Relaxed surfaces of Pd2SnSb (P-6m2)

Miller indices refer to the conventional cell with roughly a = 4.1 Å, c = 5.6 Å. A slab's termination, or an adsorbate's site, needn't be the most stable one. Unless it was free, the lattice is the bulk crystal's, which may come from another functional.

A (10-10) slab (4 Pd, 2 Sb and 2 Sn atoms), relaxed in RPBE with the first 2 atoms held:
8
Lattice="4.1329 0 0 0 5.7834 0 0 0 20.2453" pbc="T T F"
Sn 0 0 9.526
Sb 2.066 2.892 10.719
Sb 0 2.892 7.308
Pd 2.066 1.463 8.421
Pd 2.066 4.32 8.421
Pd 0 1.446 11.848
Pd 0 4.338 11.848
Sn 2.066 0 12.89

A (10-10) slab (4 Pd, 2 Sb and 2 Sn atoms), relaxed in RPBE with the first 4 atoms held:
8
Lattice="4.1329 0 0 0 5.7834 0 0 0 20.2453" pbc="T T F"
Sb 0 2.892 6.058
Pd 2.066 1.463 7.171
Pd 2.066 4.32 7.171
Sn 0 0 8.276
Sb 2.066 2.892 9.579
Pd 0 1.432 10.628
Pd 0 4.351 10.628
Sn 2.066 0 11.689

A (10-10) slab with O added as an adsorbate (1 O, 8 Pd, 4 Sb and 4 Sn atoms), relaxed in RPBE with the first 8 atoms held:
17
Lattice="4.1329 5.7834 0 -4.1329 5.7834 0 0 0 20.2453" pbc="T T F"
Sb 0 2.892 6.058
Sb 0 8.675 6.058
Pd -2.066 4.32 7.171
Pd 2.066 4.32 7.171
Pd -2.066 7.247 7.171
Pd 2.066 7.247 7.171
Sn 0 0 8.276
Sn 0 5.783 8.276
Sb 2.066 8.669 9.475
Sb 2.066 3.053 9.592
Pd -0.027 1.49 10.604
Pd 0.027 7.273 10.604
Pd -0.099 4.383 10.689
Pd 0.099 10.167 10.689
Sn 2.066 5.763 11.518
O -2.066 4.42 11.864
Sn -2.066 6.422 12.104

A (10-10) slab with O added as an adsorbate (1 O, 8 Pd, 4 Sb and 4 Sn atoms), relaxed in RPBE with the first 8 atoms held:
17
Lattice="4.1329 5.7834 0 -4.1329 5.7834 0 0 0 20.2453" pbc="T T F"
Sn -2.066 5.783 6.106
Sn 2.066 5.783 6.106
Pd 0 1.446 7.147
Pd 0 4.338 7.147
Pd 0 7.229 7.147
Pd 0 10.121 7.147
Sb -2.066 2.892 8.276
Sb 2.066 2.892 8.276
Sn 0 11.518 9.494
Sn 0 5.709 9.572
Pd -2.066 4.305 10.625
Pd 2.066 4.305 10.625
Pd -2.156 7.239 10.632
Pd 2.156 7.239 10.632
Sb 0 2.951 11.716
O 0 9.769 11.751
Sb 0 7.831 12.076

A (10-10) slab with O added as an adsorbate (1 O, 8 Pd, 4 Sb and 4 Sn atoms), relaxed in RPBE with the first 8 atoms held:
17
Lattice="4.1329 5.7834 0 -4.1329 5.7834 0 0 0 20.2453" pbc="T T F"
Sb 0 2.892 6.058
Sb 0 8.675 6.058
Pd -2.066 4.32 7.171
Pd 2.066 4.32 7.171
Pd -2.066 7.247 7.171
Pd 2.066 7.247 7.171
Sn 0 0 8.276
Sn 0 5.783 8.276
Sb -1.909 2.951 9.552
Sb -1.908 8.614 9.552
Pd 0.143 1.432 10.589
Pd 0.2 4.308 10.561
Pd 0.2 7.257 10.562
Pd 0.144 10.134 10.588
Sn 2.173 5.782 11.647
Sn -3.147 5.784 12.832
O 3.153 5.781 13.447

A (10-10) slab with O added as an adsorbate (1 O, 8 Pd, 4 Sb and 4 Sn atoms), relaxed in RPBE with the first 8 atoms held:
17
Lattice="4.1329 5.7834 0 -4.1329 5.7834 0 0 0 20.2453" pbc="T T F"
Sn -2.066 5.783 6.106
Sn 2.066 5.783 6.106
Pd 0 1.446 7.147
Pd 0 4.338 7.147
Pd 0 7.229 7.147
Pd 0 10.121 7.147
Sb -2.066 2.892 8.276
Sb 2.066 2.892 8.276
Sn 0 0.01 9.555
Sn 0 5.78 9.552
Pd -2.09 4.309 10.611
Pd 2.09 4.309 10.611
Pd -2.04 7.264 10.616
Pd 2.04 7.264 10.616
Sb 0 2.896 11.752
Sb 0 8.685 11.763
O 0 2.914 13.603

A (10-10) slab (8 Pd, 4 Sb and 4 Sn atoms), relaxed in RPBE with the first 8 atoms held:
16
Lattice="4.1329 5.7834 0 -4.1329 5.7834 0 0 0 20.2453" pbc="T T F"
Sb 0 2.892 6.058
Sb 0 8.675 6.058
Pd -2.066 4.32 7.171
Pd 2.066 4.32 7.171
Pd -2.066 7.247 7.171
Pd 2.066 7.247 7.171
Sn 0 0 8.276
Sn 0 5.783 8.276
Sb 2.066 2.891 9.572
Sb 2.066 8.672 9.576
Pd 0.005 1.434 10.623
Pd 0.005 4.345 10.62
Pd -0.005 7.217 10.623
Pd -0.005 10.128 10.62
Sn -2.066 5.771 11.671
Sn 2.066 5.788 11.671

A (10-10) slab with OH added as an adsorbate (1 H, 1 O, 8 Pd, 4 Sb and 4 Sn atoms), relaxed in RPBE with the first 8 atoms held:
18
Lattice="4.1329 5.7834 0 -4.1329 5.7834 0 0 0 20.2453" pbc="T T F"
Sb 0 2.892 6.058
Sb 0 8.675 6.058
Pd -2.066 4.32 7.171
Pd 2.066 4.32 7.171
Pd -2.066 7.247 7.171
Pd 2.066 7.247 7.171
Sn 0 0 8.276
Sn 0 5.783 8.276
Sb 2.049 2.925 9.569
Sb 2.049 8.642 9.569
Pd -0.003 1.436 10.639
Pd -0.003 10.131 10.639
Pd -0.029 4.349 10.651
Pd -0.029 7.218 10.651
Sn 2.057 5.783 11.637
Sn -2.09 5.783 11.714
O -2.267 5.783 13.737
H -1.404 5.783 14.185

A (10-10) slab with OH added as an adsorbate (1 H, 1 O, 8 Pd, 4 Sb and 4 Sn atoms), relaxed in RPBE with the first 8 atoms held:
18
Lattice="4.1329 5.7834 0 -4.1329 5.7834 0 0 0 20.2453" pbc="T T F"
Sn -2.066 5.783 6.106
Sn 2.066 5.783 6.106
Pd 0 1.446 7.147
Pd 0 4.338 7.147
Pd 0 7.229 7.147
Pd 0 10.121 7.147
Sb -2.066 2.892 8.276
Sb 2.066 2.892 8.276
Sn -4.12 5.785 9.571
Sn 0.013 5.774 9.564
Pd -2.083 4.307 10.633
Pd 2.11 4.307 10.636
Pd -2.014 7.254 10.631
Pd 2.042 7.255 10.629
Sb 0.01 2.877 11.652
Sb 0.013 8.679 11.785
O -0.11 2.854 13.67
H 0.782 2.862 14.062
